Relaxed structures: Fm-3m SrO(100) on P3121 Te(10-10)

6 cells of SrO(100) on 3 of Te(10-10), with [011] along [1-21-3]; the film is strained by +3.6% and −3.2% in the plane and +0.2% along its normal. The learned potential PET-MAD placed the film on the substrate, for up to three pairs of terminations. DFT then relaxed up to 6 Å on each side of the interface, with the rest of the substrate held and the rest of the film rigid, and the same atoms of each slab alone.

The interface (42 O, 42 Sr and 54 Te atoms), relaxed in r2SCAN+rVV10:
138
Lattice="4.4666 5.9503 0 -8.9331 5.9503 0 0 0 53.76" pbc="T T F"
Te -6.184 5.838 6.964
Te -1.718 5.838 6.964
Te 2.749 5.838 6.964
Te 1.069 1.902 7.877
Te -3.398 7.852 7.877
Te 1.069 7.852 7.877
Te -1.65 3.876 8.988
Te 2.817 3.876 8.988
Te -1.65 9.826 8.988
Te -8.361 5.936 10.884
Te -3.894 5.936 10.884
Te 0.573 5.936 10.884
Te -1.185 1.983 11.897
Te -5.651 7.934 11.897
Te -1.185 7.934 11.897
Te -3.874 3.967 12.924
Te 0.592 3.967 12.924
Te -3.874 9.917 12.924
Te -6.107 5.95 14.74
Te -1.641 5.95 14.74
Te 2.826 5.95 14.74
Te 1.048 1.983 15.766
Te -3.418 7.934 15.766
Te 1.048 7.934 15.766
Te -1.641 3.967 16.792
Te 2.826 3.967 16.792
Te -1.641 9.917 16.792
Te -8.341 5.95 18.608
Te -3.874 5.95 18.608
Te 0.592 5.95 18.608
Te -1.185 1.983 19.634
Te -5.651 7.934 19.634
Te -1.185 7.934 19.634
Te -3.874 3.967 20.66
Te 0.592 3.967 20.66
Te -3.874 9.917 20.66
Te -6.107 5.95 22.476
Te -1.641 5.95 22.476
Te 2.826 5.95 22.476
Te 1.048 1.983 23.502
Te -3.418 7.934 23.502
Te 1.048 7.934 23.502
Te -1.638 3.98 24.522
Te 2.829 3.979 24.506
Te -1.611 9.939 24.524
Te -8.307 5.919 26.244
Te -3.781 5.864 26.424
Te 0.551 5.983 26.353
Te -1.238 1.883 27.304
Te -5.664 7.774 27.345
Te -1.234 7.851 27.542
Te 0.465 3.916 28.252
Te -4.051 9.915 28.267
Te -4.043 3.987 28.852
O -3.973 3.736 31.078
Sr 1.628 2.289 31.203
Sr -1.288 4.301 31.195
Sr 3.856 5.317 31.227
Sr -4.363 6.367 31.203
Sr 0.89 7.179 31.173
Sr -2.175 9.238 31.198
O -0.984 1.827 31.34
O 1.273 4.785 31.346
O -1.752 6.754 31.336
O -4.685 8.767 31.331
O -6.924 5.781 31.351
O -1.385 4.286 33.75
O -4.333 6.258 33.73
O 0.874 7.283 33.718
O -2.067 9.255 33.746
Sr -0.98 1.816 33.781
O 1.637 2.316 33.76
Sr -3.961 3.792 33.772
Sr 1.258 4.785 33.796
O 3.852 5.279 33.778
Sr -6.941 5.78 33.787
Sr -1.726 6.769 33.773
Sr -4.712 8.761 33.797
O -0.982 1.812 36.346
Sr 1.624 2.308 36.346
O -3.959 3.796 36.346
Sr -1.354 4.292 36.346
O 1.252 4.788 36.346
Sr 3.857 5.283 36.346
O -6.937 5.779 36.346
Sr -4.332 6.275 36.346
O -1.726 6.771 36.346
Sr 0.879 7.267 36.346
O -4.704 8.755 36.346
Sr -2.098 9.25 36.346
Sr -0.982 1.812 38.925
O 1.624 2.308 38.925
Sr -3.959 3.796 38.925
O -1.354 4.292 38.925
Sr 1.252 4.788 38.925
O 3.857 5.283 38.925
Sr -6.937 5.779 38.925
O -4.332 6.275 38.925
Sr -1.726 6.771 38.925
O 0.879 7.267 38.925
Sr -4.704 8.755 38.925
O -2.098 9.25 38.925
O -0.982 1.812 41.503
Sr 1.624 2.308 41.503
O -3.959 3.796 41.503
Sr -1.354 4.292 41.503
O 1.252 4.788 41.503
Sr 3.857 5.283 41.503
O -6.937 5.779 41.503
Sr -4.332 6.275 41.503
O -1.726 6.771 41.503
Sr 0.879 7.267 41.503
O -4.704 8.755 41.503
Sr -2.098 9.25 41.503
Sr -0.978 1.813 44.081
O 1.617 2.307 44.082
Sr -3.956 3.797 44.081
O -1.36 4.29 44.082
Sr 1.255 4.788 44.081
O 3.851 5.282 44.082
Sr -6.933 5.78 44.081
O -4.338 6.274 44.082
Sr -1.722 6.772 44.081
O 0.873 7.266 44.082
Sr -4.7 8.755 44.081
O -2.105 9.249 44.082
O -0.983 1.807 46.56
Sr 1.622 2.307 46.63
O -3.961 3.79 46.56
Sr -1.355 4.29 46.63
O 1.25 4.782 46.56
Sr 3.856 5.282 46.63
O -6.939 5.774 46.56
Sr -4.333 6.274 46.63
O -1.728 6.766 46.56
Sr 0.878 7.265 46.63
O -4.706 8.749 46.56
Sr -2.1 9.249 46.63

The strained slab of Fm-3m SrO(100) alone (42 O and 42 Sr atoms), relaxed in r2SCAN+rVV10:
84
Lattice="4.4666 5.9503 0 -8.9331 5.9503 0 0 0 28.8" pbc="T T F"
Sr 1.655 2.297 6.71
Sr -1.323 4.28 6.71
Sr 3.888 5.272 6.71
Sr -4.301 6.264 6.71
Sr 0.91 7.256 6.71
Sr -2.067 9.239 6.71
O -0.951 1.8 6.769
O -3.929 3.784 6.769
O 1.282 4.776 6.769
O -6.906 5.767 6.769
O -1.695 6.759 6.769
O -4.673 8.742 6.769
O 1.654 2.297 9.227
O -1.323 4.281 9.227
O 3.888 5.273 9.227
O -4.301 6.264 9.227
O 0.91 7.256 9.227
O -2.068 9.239 9.227
Sr -0.951 1.802 9.253
Sr -3.928 3.785 9.253
Sr 1.283 4.777 9.253
Sr -6.906 5.769 9.253
Sr -1.695 6.76 9.253
Sr -4.673 8.744 9.253
O -0.95 1.802 11.822
Sr 1.655 2.298 11.822
O -3.928 3.786 11.822
Sr -1.322 4.282 11.822
O 1.283 4.778 11.822
Sr 3.889 5.273 11.822
O -6.906 5.769 11.822
Sr -4.3 6.265 11.822
O -1.695 6.761 11.822
Sr 0.911 7.257 11.822
O -4.672 8.745 11.822
Sr -2.067 9.24 11.822
Sr -0.95 1.802 14.4
O 1.655 2.298 14.4
Sr -3.928 3.786 14.4
O -1.322 4.282 14.4
Sr 1.283 4.778 14.4
O 3.889 5.273 14.4
Sr -6.906 5.769 14.4
O -4.3 6.265 14.4
Sr -1.695 6.761 14.4
O 0.911 7.257 14.4
Sr -4.672 8.745 14.4
O -2.067 9.24 14.4
O -0.95 1.802 16.979
Sr 1.655 2.298 16.979
O -3.928 3.786 16.979
Sr -1.322 4.282 16.979
O 1.283 4.778 16.979
Sr 3.889 5.273 16.979
O -6.906 5.769 16.979
Sr -4.3 6.265 16.979
O -1.695 6.761 16.979
Sr 0.911 7.257 16.979
O -4.672 8.745 16.979
Sr -2.067 9.24 16.979
Sr -0.946 1.803 19.557
O 1.649 2.297 19.557
Sr -3.924 3.787 19.557
O -1.329 4.28 19.557
Sr 1.287 4.778 19.557
O 3.882 5.272 19.557
Sr -6.902 5.77 19.557
O -4.306 6.264 19.557
Sr -1.691 6.762 19.557
O 0.905 7.256 19.557
Sr -4.668 8.745 19.557
O -2.073 9.239 19.557
O -0.952 1.797 22.035
O -3.93 3.78 22.035
O 1.281 4.772 22.035
O -6.907 5.764 22.035
O -1.696 6.756 22.035
O -4.674 8.739 22.035
Sr 1.654 2.297 22.106
Sr -1.324 4.28 22.106
Sr 3.887 5.272 22.106
Sr -4.301 6.264 22.106
Sr 0.91 7.255 22.106
Sr -2.068 9.239 22.106
